Relaxed structures from a DFT study of the reaction Mo(N(CH3)2)* → Mo* + N(CH3)2* on Mo(110) precovered with 10.7 O per nm²

They can include metastable forms and reference structures, such as a clean host or a free molecule. Learned potentials proposed many of the starting structures, and made any amorphous part.

A slab (Mo64O12), relaxed in rev-vdW-DF2 with the first 32 atoms held:
76
Lattice="10.9074 0 0 -3.6358 10.2836 0 0 0 25" pbc="T T F"
Mo 0 0 6
Mo 2.727 0 6
Mo 5.454 0 6
Mo 8.181 0 6
Mo -0.909 2.571 6
Mo 1.818 2.571 6
Mo 4.545 2.571 6
Mo 7.272 2.571 6
Mo -1.818 5.142 6
Mo 0.909 5.142 6
Mo 3.636 5.142 6
Mo 6.363 5.142 6
Mo -2.727 7.713 6
Mo 0 7.713 6
Mo 2.727 7.713 6
Mo 5.454 7.713 6
Mo 0.909 1.285 8.226
Mo 3.636 1.285 8.226
Mo 6.363 1.285 8.226
Mo 9.089 1.285 8.226
Mo 0 3.856 8.226
Mo 2.727 3.856 8.226
Mo 5.454 3.856 8.226
Mo 8.181 3.856 8.226
Mo -0.909 6.427 8.226
Mo 1.818 6.427 8.226
Mo 4.545 6.427 8.226
Mo 7.272 6.427 8.226
Mo -1.818 8.998 8.226
Mo 0.909 8.998 8.226
Mo 3.636 8.998 8.226
Mo 6.363 8.998 8.226
Mo 2.695 0.019 10.442
Mo 5.432 0.024 10.442
Mo 10.868 0.037 10.427
Mo -0.912 2.599 10.447
Mo 2.691 7.694 10.434
Mo 8.138 0.033 10.459
Mo 1.813 2.564 10.467
Mo 4.551 2.566 10.489
Mo 7.261 2.57 10.523
Mo 0.899 5.143 10.476
Mo 3.624 5.138 10.484
Mo 6.361 5.149 10.486
Mo 9.072 5.174 10.467
Mo -0.043 7.745 10.48
Mo 5.414 7.739 10.488
Mo 8.142 7.752 10.48
Mo 3.263 8.873 12.633
Mo 6.159 9.114 12.627
Mo 3.723 1.312 12.664
Mo 0.96 1.352 12.652
Mo 9.247 1.447 12.673
Mo 2.724 3.927 12.729
Mo 5.468 3.926 12.706
Mo 0.009 3.991 12.665
Mo 8.223 3.96 12.749
Mo 4.447 6.435 12.748
Mo -1.043 6.498 12.73
Mo 1.667 6.47 12.714
Mo 7.131 6.495 12.736
Mo 0.721 9.04 12.658
Mo -2.074 9.062 12.653
Mo 6.6 1.175 12.91
O 4.514 10.181 13.613
O 2.335 2.209 13.84
O 5.181 2.151 13.816
O 7.979 2.349 13.934
O 1.379 4.816 13.917
O 4.133 4.799 13.927
O -1.282 4.87 13.924
O 6.869 4.861 13.924
O 3.085 7.34 13.926
O -2.367 7.524 13.879
O 0.345 7.508 13.883
O 5.807 7.522 13.854
